Relaxed structures from a DFT study of these cases:
- bulk polar (Pca21) Hf0.5Zr0.5O2; ordered alloy, stress-free
- bulk hcp Ru; stress-free
- a shorted capacitor of polar (Pca21) Hf0.5Zr0.5O2 (111) between Ru(0001) electrodes; 6 cation planes thick, ordered alloy, hcp Ru strained to fit the film, abrupt single-domain model

They can include metastable forms, forms that only their symmetry keeps from distorting, and reference structures, such as a clean host or a free molecule. Many lattices were held, and may come from another functional. Learned potentials proposed many of the starting structures, and made any amorphous part.

A periodic stack of film and electrode (12 Hf, 47 O, 42 Ru and 12 Zr atoms), relaxed in r2SCAN+rVV10 with its third lattice vector free:
113
Lattice="-3.4862 6.227 0 -7.2698 0 0 1.669 1.7865 30.765" pbc="T T T"
Hf -8.944 3.215 0.147
O -3.528 1.995 0.501
O -9.022 5.389 0.915
O -6.927 2.929 0.968
O -0.63 0.389 1.713
O -4.591 3.756 1.953
O -6.803 6.228 2.079
O -1.856 3.205 2.257
Hf -3.552 2.046 2.726
O -5.465 1.163 2.804
Zr -7.269 2.094 2.865
Zr -8.654 5.277 2.953
Hf -5.159 5.349 3.059
O -6.942 4.112 3.513
O -1.736 1.222 3.818
O -3.202 5.11 3.888
O -4.073 2.519 4.647
O -8.081 5.829 4.972
O -6.815 2.119 5.084
O -5.341 5.333 5.205
O -1.678 3.286 5.721
Hf -7.008 4.148 5.709
Zr -3.469 4.233 5.793
Zr -1.391 1.16 5.907
Hf -5.144 1.236 6.005
O -3.156 6.238 6.48
O -5.203 3.346 6.735
O -3.202 1.006 6.855
O -7.576 4.665 7.603
O -0.764 1.751 7.928
O -3.017 4.268 8.022
O -5.34 1.21 8.17
O -5.155 5.461 8.618
Hf -3.233 6.284 8.716
Zr -4.857 3.292 8.763
Zr -6.971 6.329 8.792
Hf -1.353 3.374 8.961
O -3.13 2.134 9.344
O -6.652 3.274 9.73
O -8.683 5.402 9.781
O -4.23 3.921 10.7
O -3.831 6.841 10.664
O -6.384 6.44 11.077
O -1.478 3.181 11.214
O -5.122 1.301 11.301
Hf -3.313 2.247 11.5
Zr -6.791 2.337 11.632
Zr -8.278 5.403 11.876
Hf -4.761 5.403 11.939
O -6.533 4.297 12.402
O -2.826 5.323 12.711
O -4.001 2.979 13.199
O -6.724 1.959 13.615
O -7.664 6.3 13.673
O -5.023 5.883 13.98
O -1.242 3.702 14.292
Zr -3.205 4.393 14.697
Hf -4.977 1.582 14.76
Hf -6.794 4.728 14.77
Zr -1.049 1.573 14.96
O -3.025 2.076 15.29
O -5.145 3.627 15.286
O -2.693 6.447 15.349
Ru -9.38 6.989 17.343
Ru -3.124 1.78 17.371
Ru -0.556 2.675 17.41
Ru -5.214 3.598 17.391
Ru -7.274 5.352 17.371
Ru -4.659 6.224 17.445
Ru -2.537 4.426 17.464
Ru -4.745 2.05 19.407
Ru -0.073 1.172 19.455
Ru -2.106 2.943 19.471
Ru -6.765 3.864 19.457
Ru -4.131 4.722 19.475
Ru -1.521 5.616 19.497
Ru -6.18 6.507 19.457
Ru -3.193 1.767 21.546
Ru -5.211 3.535 21.547
Ru -0.547 2.66 21.551
Ru -2.587 4.44 21.566
Ru -7.238 5.33 21.556
Ru -4.627 6.221 21.56
Ru -9.274 7.117 21.553
Ru -4.732 2.05 23.7
Ru -2.095 2.944 23.682
Ru -6.775 3.838 23.699
Ru -4.154 4.717 23.678
Ru -1.521 5.626 23.706
Ru -6.189 6.493 23.693
Ru -3.547 7.4 23.71
Ru -3.155 1.779 25.778
Ru -0.564 2.646 25.825
Ru -5.218 3.55 25.778
Ru -2.594 4.436 25.767
Ru -7.264 5.308 25.829
Ru -4.605 6.206 25.795
Ru -2.005 7.107 25.856
Ru -4.626 2.157 27.832
Ru -2.091 2.921 27.802
Ru -6.758 3.772 27.845
Ru -4.11 4.729 27.768
Ru -6.153 6.474 27.779
Ru -1.575 5.6 27.889
Ru -3.634 7.361 27.911
O -6.133 6.212 29.749
O 0.581 3.389 29.904
O -3.996 2.843 29.95
O -1.618 5.954 30.005
O -3.791 7.11 30.308
Zr -3.527 4.949 30.613
Zr -5.665 7.994 30.641
Hf -1.863 7.956 30.609
